Relaxed surfaces of Zr2Zn (I4/mmm)

Miller indices refer to the conventional cell with roughly a = 3.3 Å, c = 11.3 Å. A slab's termination, or an adsorbate's site, needn't be the most stable one. Unless it was free, the lattice is the bulk crystal's, which may come from another functional.

A (001) slab with Zn beyond the crystal's formula (6 Zn and 10 Zr atoms), relaxed in r2SCAN:
16
Lattice="4.6507 0 0 0 4.6507 0 0 0 28.4455" pbc="T T F"
Zr 2.325 2.325 7.68
Zn 0 0 7.948
Zr 2.325 0 9.645
Zr 0 2.325 9.651
Zn 0 0 11.408
Zn 2.325 2.325 11.39
Zr 2.325 0 13.16
Zr 0 2.325 13.168
Zr 0 0 15.285
Zr 2.325 2.325 15.278
Zn 2.325 0 17.037
Zn 0 2.325 17.056
Zr 0 0 18.8
Zr 2.325 2.325 18.794
Zn 2.325 0 20.497
Zr 0 2.325 20.766

A (001) slab with Zr2 beyond the crystal's formula (2 Zn and 6 Zr atoms), relaxed in r2SCAN:
8
Lattice="3.2886 0 0 0 3.2886 0 0 0 28.4455" pbc="T T F"
Zr 0 0 7.694
Zr 1.644 1.644 9.694
Zn 0 0 11.422
Zr 1.644 1.644 13.157
Zr 0 0 15.288
Zn 1.644 1.644 17.024
Zr 0 0 18.751
Zr 1.644 1.644 20.751

A (001) slab with Zn2 beyond the crystal's formula (4 Zn and 4 Zr atoms), relaxed in r2SCAN:
8
Lattice="3.2886 0 0 0 3.2886 0 0 0 28.4455" pbc="T T F"
Zn 0 0 7.977
Zr 1.644 1.644 9.609
Zn 0 0 11.368
Zr 1.644 1.644 13.167
Zr 0 0 15.278
Zn 1.644 1.644 17.078
Zr 0 0 18.836
Zn 1.644 1.644 20.468

A (001) slab with Zr4 beyond the crystal's formula (1 Zn and 6 Zr atoms), relaxed in r2SCAN:
7
Lattice="3.2886 0 0 0 3.2886 0 0 0 26.3199" pbc="T T F"
Zr 0 0 7.208
Zr 1.644 1.644 9.232
Zr 0 0 11.386
Zn 1.644 1.644 13.16
Zr 0 0 14.934
Zr 1.644 1.644 17.088
Zr 0 0 19.112

A (001) slab (2 Zn and 4 Zr atoms), relaxed in r2SCAN:
6
Lattice="3.2886 0 0 0 3.2886 0 0 0 24.1944" pbc="T T F"
Zr 0 0 7.636
Zn 1.644 1.644 9.24
Zr 0 0 11.07
Zr 1.644 1.644 13.124
Zn 0 0 14.954
Zr 1.644 1.644 16.558

A (001) slab with Zr2 beyond the crystal's formula (4 Zn and 10 Zr atoms), relaxed in r2SCAN:
14
Lattice="4.6507 0 0 0 4.6507 0 0 0 26.3199" pbc="T T F"
Zr 0 0 7.29
Zn 2.325 2.325 7.49
Zr 2.325 0 9.244
Zr 0 2.325 9.244
Zr 0 0 11.399
Zr 2.325 2.325 11.425
Zn 2.325 0 13.16
Zn 0 2.325 13.16
Zr 0 0 14.921
Zr 2.325 2.325 14.895
Zr 2.325 0 17.076
Zr 0 2.325 17.076
Zn 2.325 2.325 18.83
Zr 0 0 19.03
